Relaxed structures from a DFT study of an O vacancy holding one H in amorphous In-Zn oxide (In:Zn = 1:3)

They can include metastable forms and reference structures, such as a clean host or a free molecule. Learned potentials proposed many of the starting structures, and made any amorphous part.

A periodic cell (HIn18O80Zn54, charge +1), relaxed in HSE06:
153
Lattice="12.4634 0 0 0 12.4634 0 0 0 12.4634" pbc="T T T"
O 10.464 3.442 0.066
O 10.476 6.988 0.137
Zn 7.669 7.7 0.343
O 3.251 3.681 0.477
Zn 7.118 4.661 0.813
Zn 11.101 5.094 0.819
Zn 4.315 2.11 0.884
Zn 3.966 5.444 0.881
In 10.552 9.077 1.017
O 6.172 11.868 0.981
O 0.634 1.98 1.147
Zn 2.769 8.267 1.19
Zn 9.976 12.105 1.244
Zn 9.019 2.779 1.261
Zn 1.533 3.854 1.338
O 4.777 8.809 1.275
Zn 0.685 10.498 1.3
O 0.108 8.449 1.384
O 8.908 10.361 1.396
In 4.3 11.052 1.388
O 3.259 0.573 1.585
O 2.664 6.508 1.807
O 5.789 2.619 1.924
O 5.685 5.617 1.878
O 2.434 10.069 1.926
Zn 6.724 0.95 1.978
O 8.772 1.02 2.028
O 8.544 4.435 2.133
O 11.483 11.092 2.062
O 7.822 7.583 2.221
O 11.261 5.701 2.686
In 5.77 7.604 2.711
In 9.217 6.173 2.936
Zn 0.34 1.588 3.049
O 10.167 8.283 2.999
Zn 5.46 4.1 3.105
O 1.29 3.339 3.328
In 12.149 7.759 3.44
In 8.507 9.502 3.41
Zn 3.094 0.662 3.61
O 6.447 9.527 3.606
O 4.109 11.426 3.59
Zn 2.925 6.561 3.688
Zn 0.045 4.708 3.8
O 6.724 0.656 4.025
O 11.054 1.048 3.964
In 8.84 0.76 4.117
O 3.84 4.884 4.114
In 2.488 10.179 4.061
In 11.578 11.406 4.124
O 1.207 0.142 4.163
O 1.062 6.388 4.171
O 0.406 9.629 4.226
Zn 5.915 11.375 4.228
O 3.493 8.346 4.513
O 9.278 11.196 4.548
Zn 2.643 3.542 4.797
O 5.97 6.995 4.779
O 6.204 3.794 4.908
O 8.763 5.656 4.948
Zn 5.685 1.914 5.134
O 3.607 1.793 5.181
Zn 5.441 8.881 5.3
O 11.566 4.054 5.421
Zn 8.015 3.904 5.507
Zn 5.098 5.376 5.487
O 11.448 7.349 5.538
Zn 10.908 2.211 5.559
O 8.961 2.176 5.654
Zn 10.519 5.586 5.746
O 8.646 8.727 5.729
Zn 7.62 7.033 5.81
O 6.182 10.712 6.016
Zn 0.857 0.394 6.105
Zn 0.803 6.451 6.065
Zn 0.467 9.685 6.25
O 2.345 10.452 6.205
O 11.922 11.365 6.228
O 1.755 4.655 6.37
Zn 2.966 8.558 6.488
In 8.193 10.612 6.599
O 12.105 1.761 7.047
O 5.838 1.689 7.085
Zn 0.166 3.628 7.056
O 1.19 8.031 7.083
In 10.195 8.101 7.051
O 4.721 8.613 7.167
In 3.855 1.091 7.422
O 4.618 5.283 7.402
O 7.762 3.803 7.543
O 10.296 6.123 7.606
O 8.794 12.361 7.637
Zn 8.399 1.866 7.687
O 7.322 6.775 7.708
Zn 10.759 11.814 7.721
O 1.856 0.514 7.776
Zn 5.338 10.403 7.777
Zn 5.334 6.993 7.998
O 10.181 9.891 8.008
In 5.737 3.553 8.067
Zn 2.347 11.082 8.117
In 2.65 4.682 8.233
Zn 8.583 5.395 8.349
O 3.687 2.864 8.51
O 7.172 10.111 8.48
O 4.182 11.729 8.544
O 0.425 4.371 8.822
Zn 0.38 1.251 8.964
H 2.732 7.047 9.019
Zn 1.194 8.103 9.067
Zn 11.436 5.652 9.167
Zn 7.349 8.295 9.182
Zn 7.513 11.875 9.281
O 1.512 9.958 9.354
O 11.44 12.373 9.448
O 8.782 2.012 9.689
O 9.134 7.889 9.729
O 5.679 7.556 9.822
O 9.715 5.011 9.931
O 12.367 7.092 10.042
O 6.275 0.549 10.112
In 9.802 9.746 10.091
O 5.766 3.88 10.156
O 2.725 4.732 10.306
Zn 9.764 0.566 10.441
Zn 4.611 12.214 10.521
Zn 3.887 3.167 10.631
Zn 2.977 6.651 10.671
O 0.721 2.042 10.783
Zn 6.894 2.173 10.766
Zn 0.926 4.046 10.769
Zn 5.97 5.751 10.771
O 8.701 11.358 10.793
Zn 9.225 3.496 10.947
Zn 9.351 6.521 11.074
Zn 2.245 10.071 11.102
Zn 11.957 11.527 11.166
O 3.773 1.364 11.397
In 5.102 8.629 11.606
O 11.218 9.743 11.579
O 4.119 10.545 11.565
O 2.119 8.151 11.731
O 7.108 9.131 11.746
O 4.51 6.556 11.829
O 7.568 6.041 11.871
O 10.764 0.399 12.12
In 0.193 7.234 12.082
O 1.203 11.476 12.079
Zn 11.73 2.058 12.224
O 7.718 3.08 12.204
In 1.952 0.953 12.338
O 0.47 5.069 12.441
Zn 7.523 10.888 12.46

A periodic cell (HIn18O80Zn54, charge +1), relaxed in r2SCAN:
153
Lattice="12.4634 0 0 0 12.4634 0 0 0 12.4634" pbc="T T T"
O 0.458 4.857 0.013
In 0.745 6.948 0.029
O 10.429 3.435 0.08
Zn 7.549 10.926 0.064
O 3.267 3.688 0.341
O 10.037 7.033 0.31
Zn 7.928 7.663 0.392
Zn 11.002 5.139 0.749
Zn 4.337 2.088 0.83
Zn 7.118 4.764 0.773
Zn 4.022 5.403 0.837
In 10.609 9.052 0.906
O 6.195 11.898 0.995
O 0.616 1.919 1.127
Zn 3.042 8.336 1.169
O 4.937 8.897 1.209
Zn 10.037 12.128 1.222
Zn 8.974 2.799 1.284
Zn 1.553 3.728 1.306
O 0.123 8.438 1.363
O 8.984 10.376 1.361
Zn 0.75 10.512 1.369
In 4.344 11.085 1.45
O 2.48 6.524 1.473
O 3.282 0.568 1.613
O 5.775 2.611 1.898
O 5.651 5.662 1.895
O 2.499 10.04 1.941
Zn 6.737 0.97 1.996
O 8.779 1.017 2.004
O 11.524 11.081 2.05
O 8.495 4.469 2.132
O 7.79 7.618 2.294
O 11.315 5.725 2.6
In 5.74 7.673 2.801
In 9.255 6.213 2.907
Zn 0.314 1.593 3.034
O 10.211 8.307 2.994
Zn 5.537 4.095 3.071
O 1.309 3.33 3.258
Zn 2.928 6.45 3.432
In 8.546 9.513 3.405
In 12.157 7.779 3.503
Zn 3.053 0.603 3.63
Zn 0.056 4.701 3.744
O 6.487 9.579 3.683
O 4.083 11.374 3.707
O 11.042 1.075 3.935
O 6.708 0.645 4.029
O 3.855 4.851 4
O 3.792 8.188 4.002
In 8.837 0.756 4.118
O 1.13 6.365 4.07
In 2.597 9.948 4.137
In 11.598 11.425 4.117
O 1.166 0.185 4.187
O 0.479 9.644 4.241
Zn 5.915 11.375 4.335
O 9.298 11.199 4.555
Zn 2.677 3.468 4.721
O 6.239 3.788 4.877
O 6.066 6.967 4.87
O 8.9 5.665 4.953
O 3.613 1.756 5.15
Zn 5.66 1.921 5.11
O 11.564 4.087 5.35
Zn 5.099 5.363 5.415
Zn 5.478 8.828 5.364
Zn 10.899 2.263 5.515
Zn 8.061 3.955 5.464
O 8.962 2.21 5.625
O 11.697 7.414 5.631
Zn 10.683 5.72 5.761
Zn 7.751 7.024 5.811
O 8.758 8.697 5.806
Zn 1.246 6.486 5.99
Zn 0.778 0.485 6.087
O 6.174 10.652 6.115
O 1.79 4.463 6.231
O 11.886 11.417 6.232
Zn 0.327 9.66 6.278
O 2.281 9.991 6.367
In 8.217 10.587 6.663
Zn 2.822 8.126 6.809
O 5.772 1.665 7.049
O 12.07 1.822 7.05
Zn 0.13 3.693 7.006
O 4.653 8.542 7.158
O 4.645 5.211 7.341
In 10.272 8.15 7.27
In 3.815 1.049 7.455
O 7.772 3.802 7.522
O 8.7 12.458 7.628
O 1.813 0.442 7.728
Zn 8.445 1.93 7.671
O 10.4 6.097 7.654
O 7.355 6.693 7.703
Zn 10.705 11.876 7.725
H 0.382 7.833 7.778
Zn 5.376 6.91 7.905
Zn 5.292 10.326 7.851
O 12.297 8.619 7.954
O 9.912 10.077 8.043
In 5.742 3.493 8.079
In 2.658 4.672 8.097
Zn 2.219 10.985 8.141
Zn 8.684 5.332 8.323
O 3.627 2.843 8.573
O 7.127 10.125 8.627
O 4.076 11.633 8.565
O 0.472 4.442 8.772
Zn 0.379 1.295 8.928
Zn 7.356 8.197 9.037
Zn 7.429 12.06 9.201
Zn 11.531 5.734 9.271
O 11.402 0.03 9.412
O 9.22 7.905 9.559
O 1.25 10.294 9.633
O 8.758 2.075 9.702
O 5.645 7.558 9.751
O 6.127 0.759 9.9
O 9.784 5.023 9.953
Zn 0.042 8.825 9.987
In 9.337 9.872 10.131
O 5.726 3.908 10.154
O 2.759 4.958 10.179
Zn 9.781 0.664 10.469
O 12.396 6.991 10.516
Zn 4.614 12.246 10.488
Zn 3.857 3.218 10.634
O 0.753 2.086 10.746
Zn 0.973 4.072 10.69
Zn 5.999 5.752 10.72
Zn 6.869 2.21 10.789
Zn 3.084 6.688 10.808
O 8.518 11.607 10.847
Zn 9.195 3.542 10.965
Zn 9.38 6.589 10.989
Zn 12.045 11.522 11.011
Zn 2.407 10.181 11.133
O 11.127 9.743 11.297
O 3.769 1.37 11.402
O 4.26 10.588 11.542
In 5.33 8.675 11.572
O 2.331 8.235 11.661
O 7.389 9.127 11.697
O 7.569 6.071 11.795
O 4.655 6.599 11.889
O 10.841 0.372 12.085
O 1.198 11.449 12.144
Zn 11.73 2.088 12.182
O 7.68 3.124 12.213
In 1.947 0.918 12.329

A periodic cell (HIn18O80Zn54, charge +1), relaxed in HSE06:
153
Lattice="12.4634 0 0 0 12.4634 0 0 0 12.4634" pbc="T T T"
O 0.452 4.874 0.018
In 0.745 6.952 0.028
O 10.438 3.43 0.076
Zn 7.545 10.901 0.064
O 10.027 7.043 0.308
O 3.272 3.691 0.351
Zn 7.923 7.659 0.402
Zn 4.324 2.088 0.844
Zn 7.138 4.773 0.778
Zn 10.992 5.133 0.765
Zn 4.023 5.411 0.847
In 10.61 9.033 0.903
O 6.199 11.87 1.022
O 0.636 1.915 1.122
Zn 3.042 8.33 1.171
O 4.933 8.886 1.221
Zn 10.041 12.125 1.232
Zn 8.972 2.797 1.273
Zn 1.553 3.733 1.301
O 9.005 10.358 1.347
O 0.112 8.428 1.36
Zn 0.751 10.51 1.366
In 4.343 11.075 1.45
O 2.474 6.522 1.475
O 3.284 0.549 1.606
O 5.769 2.589 1.914
O 5.655 5.665 1.904
O 2.5 10.038 1.937
Zn 6.74 0.953 2.013
O 8.784 1.019 2.021
O 8.524 4.48 2.12
O 11.536 11.095 2.059
O 7.794 7.609 2.305
O 11.294 5.732 2.613
In 5.752 7.674 2.806
In 9.248 6.216 2.923
Zn 0.314 1.601 3.033
O 10.208 8.312 2.992
Zn 5.537 4.09 3.068
O 1.29 3.344 3.256
Zn 2.914 6.446 3.432
In 8.557 9.523 3.389
In 12.145 7.79 3.507
Zn 3.053 0.576 3.638
O 6.51 9.572 3.672
O 4.081 11.35 3.702
Zn 0.044 4.714 3.756
O 11.041 1.08 3.94
O 6.72 0.636 4.046
O 3.849 4.849 3.998
O 3.798 8.184 3.986
In 8.843 0.749 4.125
O 1.115 6.381 4.069
In 2.602 9.925 4.124
In 11.605 11.437 4.111
O 1.16 0.199 4.185
O 0.487 9.647 4.222
Zn 5.921 11.363 4.319
O 9.31 11.199 4.528
Zn 2.672 3.465 4.714
O 6.233 3.79 4.879
O 6.066 6.974 4.873
O 8.888 5.669 4.956
O 3.614 1.749 5.148
Zn 5.663 1.919 5.117
O 11.557 4.102 5.367
Zn 5.093 5.368 5.407
Zn 5.473 8.827 5.359
Zn 10.894 2.277 5.511
Zn 8.051 3.949 5.472
O 8.959 2.203 5.622
O 11.674 7.427 5.617
Zn 10.666 5.731 5.766
Zn 7.747 7.033 5.823
O 8.756 8.708 5.818
Zn 1.243 6.471 5.987
Zn 0.768 0.485 6.089
O 6.182 10.643 6.099
O 1.792 4.452 6.239
O 11.881 11.416 6.216
Zn 0.34 9.67 6.257
O 2.287 9.999 6.346
In 8.202 10.575 6.678
Zn 2.817 8.141 6.828
O 12.062 1.824 7.05
Zn 0.129 3.69 7.014
O 5.757 1.69 7.063
In 10.283 8.167 7.235
O 4.649 8.549 7.157
O 4.637 5.221 7.342
In 3.81 1.069 7.452
O 7.766 3.806 7.528
O 8.698 12.443 7.622
O 1.82 0.454 7.72
Zn 8.44 1.925 7.675
O 10.389 6.133 7.654
O 7.348 6.711 7.717
H 0.376 7.845 7.75
Zn 10.701 11.867 7.718
Zn 5.286 10.335 7.83
Zn 5.378 6.923 7.905
O 12.295 8.626 7.933
O 9.911 10.065 8.04
In 5.736 3.516 8.067
In 2.655 4.67 8.095
Zn 2.241 11.001 8.129
Zn 8.68 5.349 8.32
O 4.09 11.662 8.547
O 3.623 2.853 8.562
O 7.114 10.126 8.611
O 0.469 4.457 8.771
Zn 0.375 1.285 8.929
Zn 7.34 8.213 9.072
Zn 7.435 12.031 9.213
Zn 11.525 5.748 9.267
O 11.408 0.008 9.412
O 9.197 7.921 9.591
O 1.309 10.252 9.609
O 8.772 2.07 9.703
O 5.617 7.563 9.76
O 6.155 0.728 9.942
O 9.78 5.031 9.949
Zn 0.074 8.818 9.971
O 5.727 3.909 10.136
In 9.395 9.868 10.12
O 2.757 4.96 10.165
Zn 9.78 0.642 10.46
O 12.404 6.994 10.522
Zn 4.612 12.247 10.488
Zn 3.86 3.213 10.621
O 0.754 2.089 10.747
Zn 0.972 4.079 10.687
Zn 5.994 5.758 10.723
Zn 6.883 2.223 10.769
Zn 3.093 6.687 10.8
O 8.542 11.566 10.84
Zn 9.209 3.542 10.963
Zn 9.365 6.586 10.992
Zn 12.029 11.532 11.045
Zn 2.409 10.172 11.143
O 11.152 9.739 11.3
O 3.757 1.37 11.399
O 4.263 10.577 11.548
In 5.315 8.667 11.588
O 2.325 8.221 11.668
O 7.348 9.111 11.718
O 7.561 6.072 11.796
O 4.65 6.599 11.893
O 10.831 0.381 12.089
O 1.203 11.457 12.136
Zn 11.743 2.084 12.19
O 7.686 3.129 12.209
In 1.954 0.915 12.33

A periodic cell (HIn18O80Zn54, charge +1), relaxed in r2SCAN:
153
Lattice="12.4634 0 0 0 12.4634 0 0 0 12.4634" pbc="T T T"
O 10.46 6.98 0.175
Zn 7.755 7.737 0.346
O 3.274 3.691 0.388
Zn 4.334 2.089 0.809
Zn 7.23 4.772 0.77
Zn 10.936 5.008 0.862
Zn 4.04 5.379 0.986
In 10.586 9.115 0.977
O 6.163 11.84 0.975
O 0.64 1.957 1.093
Zn 9.027 2.746 1.19
Zn 9.983 12.113 1.199
Zn 1.523 3.848 1.258
Zn 2.786 8.224 1.265
O 4.784 8.775 1.288
Zn 0.729 10.517 1.35
O 0.151 8.449 1.408
O 8.913 10.382 1.376
In 4.313 10.998 1.429
O 3.292 0.531 1.569
O 2.607 6.428 1.81
O 5.793 2.562 1.885
O 8.875 4.591 1.861
O 5.786 5.574 1.902
Zn 6.716 0.902 1.972
O 8.76 1.023 1.981
O 2.443 10.011 1.985
O 11.495 11.081 2.025
O 7.847 7.6 2.221
O 11.415 5.741 2.667
In 5.8 7.592 2.745
Zn 0.328 1.606 2.993
In 9.331 6.266 2.961
O 10.217 8.319 2.963
Zn 5.53 4.019 3.072
O 1.325 3.345 3.227
In 8.53 9.506 3.434
In 12.21 7.72 3.454
Zn 3.083 0.55 3.564
O 6.449 9.517 3.637
O 4.097 11.328 3.647
Zn 2.922 6.471 3.713
Zn 0.125 4.716 3.834
O 11.054 1.086 3.898
O 6.732 0.607 4.009
O 3.888 4.796 4.03
In 8.848 0.759 4.091
In 11.567 11.418 4.09
O 1.191 0.181 4.153
In 2.525 10.027 4.16
O 0.414 9.624 4.29
Zn 5.913 11.344 4.275
Zn 2.821 3.26 4.527
O 1.144 6.337 4.481
O 3.573 8.216 4.495
O 9.316 11.208 4.525
O 6.029 6.954 4.796
O 6.245 3.726 4.872
O 8.786 5.625 4.913
O 3.701 1.628 5.12
Zn 5.728 1.845 5.152
Zn 5.457 8.84 5.339
O 11.605 4.019 5.397
Zn 5.143 5.326 5.418
O 11.356 7.298 5.386
Zn 10.899 2.201 5.526
Zn 8.035 3.913 5.517
O 8.959 2.183 5.633
H 1.727 4.945 5.686
Zn 10.557 5.551 5.742
O 8.668 8.731 5.692
Zn 7.692 7.031 5.812
Zn 0.815 0.509 6.056
O 6.161 10.688 6.067
O 1.937 4.119 6.17
O 11.86 11.531 6.197
Zn 0.695 7.073 6.301
Zn 0.372 9.875 6.339
O 2.323 10.065 6.357
Zn 2.947 8.117 6.56
In 8.175 10.587 6.668
Zn 0.14 3.598 7.043
O 5.818 1.687 7.108
O 12.044 1.758 7.077
In 10.283 8.175 7.063
O 4.706 8.58 7.173
O 4.674 5.282 7.324
In 3.83 1.111 7.478
O 7.759 3.821 7.542
O 12.361 8.451 7.527
O 10.3 6.133 7.573
O 8.692 12.443 7.639
O 1.838 0.455 7.709
Zn 8.365 1.908 7.689
O 7.351 6.789 7.711
Zn 10.669 11.922 7.69
Zn 5.287 10.359 7.818
Zn 5.386 6.971 7.96
O 9.939 10.046 7.959
In 5.715 3.557 8.081
In 2.645 4.905 8.079
Zn 2.34 11.01 8.109
Zn 8.607 5.412 8.34
O 3.607 2.955 8.496
O 7.105 10.129 8.58
O 4.135 11.701 8.58
O 0.487 4.475 8.69
Zn 0.386 1.21 8.932
Zn 11.457 5.708 9.104
Zn 7.339 8.271 9.198
Zn 7.44 11.974 9.254
Zn 0.452 8.575 9.37
O 11.409 12.388 9.424
O 1.38 10.175 9.517
O 8.756 2.039 9.696
O 9.179 7.916 9.666
O 5.639 7.524 9.815
O 9.758 5.043 9.912
O 6.189 0.657 10.052
In 9.612 9.853 10.07
O 5.726 3.896 10.171
O 2.711 4.891 10.204
O 12.437 6.978 10.181
Zn 9.772 0.622 10.456
Zn 4.605 12.208 10.534
Zn 3.82 3.22 10.583
O 0.755 2.072 10.696
Zn 0.912 4.076 10.654
Zn 6.861 2.214 10.797
Zn 5.971 5.741 10.768
O 8.603 11.487 10.82
Zn 9.229 3.526 10.899
Zn 9.413 6.577 11.041
Zn 2.885 6.529 11.059
Zn 12.011 11.462 11.072
Zn 2.31 10.067 11.171
O 3.762 1.383 11.364
O 11.174 9.715 11.458
In 5.148 8.603 11.616
O 4.16 10.537 11.584
O 7.171 9.139 11.704
O 7.601 6.113 11.802
O 2.143 8.135 11.771
O 4.586 6.525 11.939
O 10.822 0.345 12.081
Zn 11.769 2.024 12.128
O 1.203 11.444 12.117
O 7.713 3.15 12.191
In 0.197 7.102 12.236
In 1.961 0.922 12.315
O 10.479 3.361 12.438
O 0.443 4.972 12.411
Zn 7.522 10.908 12.459

A periodic cell (HIn18O80Zn54, charge +1), relaxed in HSE06:
153
Lattice="12.4634 0 0 0 12.4634 0 0 0 12.4634" pbc="T T T"
Zn 7.517 10.894 0.007
O 10.462 6.988 0.174
Zn 7.741 7.731 0.348
O 3.28 3.7 0.391
Zn 4.313 2.091 0.821
Zn 7.25 4.777 0.776
Zn 10.938 5.021 0.867
Zn 4.052 5.386 0.999
In 10.587 9.111 0.991
O 6.163 11.819 1.011
O 0.659 1.958 1.086
Zn 9.03 2.75 1.185
Zn 1.529 3.863 1.25
Zn 9.983 12.114 1.218
Zn 2.799 8.209 1.257
O 4.791 8.762 1.302
Zn 0.733 10.5 1.347
O 0.136 8.44 1.408
O 8.926 10.373 1.376
In 4.311 10.989 1.426
O 3.288 0.513 1.561
O 2.614 6.421 1.816
O 5.775 2.544 1.899
O 8.884 4.596 1.873
O 5.797 5.58 1.912
Zn 6.718 0.897 1.99
O 8.763 1.032 2.001
O 2.451 10 1.978
O 11.505 11.088 2.028
O 7.857 7.593 2.223
O 11.398 5.748 2.679
In 5.824 7.594 2.749
Zn 0.328 1.62 2.99
In 9.327 6.266 2.968
O 10.21 8.319 2.966
Zn 5.542 4.019 3.073
O 1.311 3.36 3.223
In 8.543 9.518 3.431
In 12.2 7.722 3.452
Zn 3.077 0.52 3.57
O 6.475 9.51 3.632
O 4.094 11.305 3.643
Zn 2.912 6.457 3.715
Zn 0.113 4.727 3.845
O 11.053 1.093 3.9
O 6.744 0.6 4.028
O 3.893 4.791 4.034
In 8.851 0.752 4.099
In 2.537 9.991 4.143
In 11.575 11.433 4.082
O 1.18 0.198 4.15
O 0.423 9.628 4.262
Zn 5.919 11.334 4.262
Zn 2.814 3.265 4.523
O 1.13 6.352 4.469
O 3.58 8.204 4.493
O 9.34 11.212 4.489
O 6.039 6.961 4.792
O 6.244 3.725 4.875
O 8.78 5.625 4.912
O 3.696 1.627 5.112
Zn 5.725 1.844 5.156
Zn 5.458 8.838 5.334
O 11.595 4.033 5.412
Zn 5.148 5.33 5.412
O 11.349 7.299 5.372
Zn 10.897 2.213 5.521
Zn 8.03 3.905 5.522
O 8.959 2.173 5.634
H 1.724 4.943 5.688
Zn 10.542 5.562 5.748
O 8.675 8.75 5.701
Zn 7.699 7.041 5.818
Zn 0.801 0.506 6.059
O 6.175 10.68 6.054
O 1.932 4.121 6.169
O 11.853 11.524 6.185
Zn 0.683 7.045 6.305
Zn 0.391 9.881 6.301
O 2.335 10.065 6.327
Zn 2.959 8.119 6.563
In 8.159 10.57 6.7
Zn 0.144 3.593 7.045
In 10.299 8.194 7.026
O 5.795 1.708 7.118
O 12.04 1.76 7.078
O 4.711 8.588 7.172
O 4.675 5.293 7.324
In 3.814 1.14 7.467
O 7.75 3.824 7.546
O 12.359 8.468 7.488
O 10.289 6.174 7.572
O 8.691 12.423 7.64
O 1.842 0.459 7.7
Zn 8.369 1.902 7.693
O 7.349 6.806 7.716
Zn 10.668 11.892 7.695
Zn 5.282 10.374 7.797
Zn 5.39 6.984 7.963
O 9.93 10.022 7.976
In 5.706 3.575 8.069
In 2.637 4.934 8.063
Zn 2.372 11.019 8.083
Zn 8.603 5.425 8.333
O 3.598 2.977 8.474
O 7.086 10.128 8.577
O 4.152 11.739 8.556
O 0.476 4.492 8.682
Zn 0.377 1.197 8.933
Zn 11.445 5.721 9.099
Zn 7.325 8.284 9.223
Zn 0.517 8.535 9.305
Zn 7.446 11.95 9.277
O 11.413 12.363 9.431
O 1.483 10.102 9.474
O 8.763 2.032 9.697
O 9.144 7.928 9.725
O 5.621 7.527 9.825
O 9.751 5.043 9.904
O 6.218 0.621 10.118
In 9.653 9.835 10.081
O 5.724 3.895 10.153
O 2.705 4.897 10.179
O 12.42 6.997 10.175
Zn 9.764 0.598 10.448
Zn 4.595 12.213 10.527
Zn 3.813 3.219 10.558
Zn 0.911 4.081 10.64
O 0.747 2.074 10.694
Zn 6.868 2.226 10.781
Zn 5.962 5.746 10.772
O 8.625 11.45 10.821
Zn 9.239 3.521 10.899
Zn 2.881 6.516 11.068
Zn 9.405 6.559 11.05
Zn 11.976 11.489 11.131
Zn 2.302 10.056 11.175
O 3.739 1.386 11.354
O 11.175 9.727 11.491
In 5.134 8.601 11.627
O 4.156 10.526 11.594
O 7.133 9.135 11.727
O 7.591 6.11 11.807
O 2.125 8.12 11.779
O 4.577 6.532 11.943
O 10.8 0.373 12.095
Zn 11.777 2.036 12.138
O 1.202 11.448 12.108
O 7.718 3.152 12.19
In 0.179 7.118 12.22
In 1.962 0.916 12.316
O 10.486 3.372 12.44
O 0.444 4.996 12.402
